Relaxed surfaces of Ta3GaSi (Cmmm)

Miller indices refer to the conventional cell with roughly a = 9.6 Å, b = 9.8 Å, c = 3.5 Å. A slab's termination, or an adsorbate's site, needn't be the most stable one. Unless it was free, the lattice is the bulk crystal's, which may come from another functional.

A (001) slab (6 Ga, 6 Si and 18 Ta atoms), relaxed in r2SCAN with the first 14 atoms held:
30
Lattice="6.7761 0 0 -0.0937 6.7755 0 0 0 23.6132" pbc="T T F"
Ta 0.995 1.009 6.311
Ta 4.706 2.042 6.303
Ta 1.976 4.734 6.303
Ta 5.688 5.767 6.311
Ga 2.499 2.534 7.804
Ga 4.183 4.241 7.804
Ta 3.388 0 7.885
Ta -0.047 3.388 7.885
Si 5.922 0.842 8.034
Si 0.76 5.933 8.034
Ta 1.111 1.127 9.685
Ta 4.59 2.156 9.685
Ta 2.092 4.62 9.685
Ta 5.571 5.649 9.685
Ta 3.388 0 11.381
Si 5.92 0.845 11.43
Ga 2.492 2.527 11.406
Ta -0.047 3.388 11.381
Ga 4.19 4.248 11.406
Si 0.763 5.931 11.43
Ta 4.583 2.163 13.146
Ta 2.099 4.613 13.146
Ta 1.106 1.121 13.191
Ta 5.577 5.654 13.191
Ta 3.388 0 14.647
Ta -0.047 3.388 14.647
Si 5.898 0.866 15.02
Ga 2.492 2.527 14.987
Ga 4.19 4.249 14.987
Si 0.784 5.91 15.02

A (001) slab with OH added as an adsorbate (6 Ga, 1 H, 1 O, 6 Si and 18 Ta atoms), relaxed in r2SCAN with the first 16 atoms held:
32
Lattice="6.7761 0 0 -0.0937 6.7755 0 0 0 23.6132" pbc="T T F"
Si 5.899 0.865 6.073
Ga 2.492 2.527 6.111
Ga 4.19 4.249 6.111
Si 0.784 5.91 6.073
Ta 3.388 0 6.45
Ta -0.047 3.388 6.45
Ta 1.102 1.117 7.907
Ta 4.587 2.159 7.95
Ta 2.095 4.617 7.95
Ta 5.58 5.658 7.907
Ta 3.388 0 9.685
Si 5.917 0.848 9.685
Ga 2.493 2.528 9.685
Ta -0.047 3.388 9.685
Ga 4.189 4.248 9.685
Si 0.766 5.928 9.685
Ta 1.106 1.119 11.386
Ta 4.606 2.187 11.409
Ta 2.125 4.638 11.41
Ta 5.558 5.636 11.428
Ga 2.51 2.544 13.044
Si 5.936 0.885 13.106
Si 0.799 5.946 13.111
Ta -0.048 3.4 13.221
Ta 3.306 6.773 13.222
Ga 4.204 4.26 13.402
Ta 1.125 1.144 14.76
Ta 4.421 1.952 14.846
Ta 1.895 4.443 14.845
Ta 5.754 5.847 14.835
O 2.585 2.617 16.041
H 2.563 2.592 17.005

A (001) slab with OH added as an adsorbate (6 Ga, 1 H, 1 O, 6 Si and 18 Ta atoms), relaxed in r2SCAN with the first 16 atoms held:
32
Lattice="6.7761 0 0 -0.0937 6.7755 0 0 0 23.6132" pbc="T T F"
Si 5.899 0.865 6.073
Ga 2.492 2.527 6.111
Ga 4.19 4.249 6.111
Si 0.784 5.91 6.073
Ta 3.388 0 6.45
Ta -0.047 3.388 6.45
Ta 1.102 1.117 7.907
Ta 4.587 2.159 7.95
Ta 2.095 4.617 7.95
Ta 5.58 5.658 7.907
Ta 3.388 0 9.685
Si 5.917 0.848 9.685
Ga 2.493 2.528 9.685
Ta -0.047 3.388 9.685
Ga 4.189 4.248 9.685
Si 0.766 5.928 9.685
Ta 1.078 1.094 11.406
Ta 4.617 2.129 11.403
Ta 2.065 4.646 11.403
Ta 5.603 5.682 11.407
Ga 2.483 2.514 12.989
Ga 4.203 4.258 12.989
Ta 3.293 6.773 13.25
Si 5.887 0.877 13.26
Ta -0.045 3.389 13.251
Si 0.792 5.901 13.259
Ta 1.167 1.195 14.816
Ta 4.355 2.387 14.795
Ta 2.328 4.385 14.787
Ta 5.503 5.592 14.816
O 6.732 0.043 16.206
H 0.058 6.626 17.126

A (001) slab with OH added as an adsorbate (6 Ga, 1 H, 1 O, 6 Si and 18 Ta atoms), relaxed in r2SCAN with the first 16 atoms held:
32
Lattice="6.7761 0 0 -0.0937 6.7755 0 0 0 23.6132" pbc="T T F"
Si 5.899 0.865 6.073
Ga 2.492 2.527 6.111
Ga 4.19 4.249 6.111
Si 0.784 5.91 6.073
Ta 3.388 0 6.45
Ta -0.047 3.388 6.45
Ta 1.102 1.117 7.907
Ta 4.587 2.159 7.95
Ta 2.095 4.617 7.95
Ta 5.58 5.658 7.907
Ta 3.388 0 9.685
Si 5.917 0.848 9.685
Ga 2.493 2.528 9.685
Ta -0.047 3.388 9.685
Ga 4.189 4.248 9.685
Si 0.766 5.928 9.685
Ta 1.059 1.069 11.412
Ta 4.665 2.118 11.407
Ta 2.051 4.698 11.412
Ta 5.61 5.688 11.41
Ga 2.514 2.547 12.877
Ga 4.204 4.267 12.968
Ta 3.369 0.015 13.222
Ta -0.032 3.37 13.206
Si 5.901 0.843 13.349
Si 0.754 5.911 13.366
Ta 1.32 1.348 14.741
Ta 4.342 2.369 14.753
Ta 2.297 4.354 14.761
Ta 5.396 5.504 14.918
O 5.734 5.864 16.772
H 5.151 6.203 17.453

A (001) slab (6 Ga, 6 Si and 18 Ta atoms), relaxed in r2SCAN with the first 16 atoms held:
30
Lattice="6.7761 0 0 -0.0937 6.7755 0 0 0 23.6132" pbc="T T F"
Si 5.899 0.865 6.073
Ga 2.492 2.527 6.111
Ga 4.19 4.249 6.111
Si 0.784 5.91 6.073
Ta 3.388 0 6.45
Ta -0.047 3.388 6.45
Ta 1.102 1.117 7.907
Ta 4.587 2.159 7.95
Ta 2.095 4.617 7.95
Ta 5.58 5.658 7.907
Ta 3.388 0 9.685
Si 5.917 0.848 9.685
Ga 2.493 2.528 9.685
Ta -0.047 3.388 9.685
Ga 4.189 4.248 9.685
Si 0.766 5.928 9.685
Ta 1.135 1.153 11.413
Ta 4.563 2.185 11.409
Ta 2.119 4.591 11.409
Ta 5.547 5.621 11.414
Si 5.92 0.842 13.034
Si 0.761 5.933 13.035
Ta -0.047 3.389 13.215
Ta 3.295 6.775 13.21
Ga 2.501 2.534 13.334
Ga 4.18 4.239 13.334
Ta 0.979 0.994 14.783
Ta 4.732 2.018 14.801
Ta 1.953 4.758 14.801
Ta 5.701 5.781 14.784
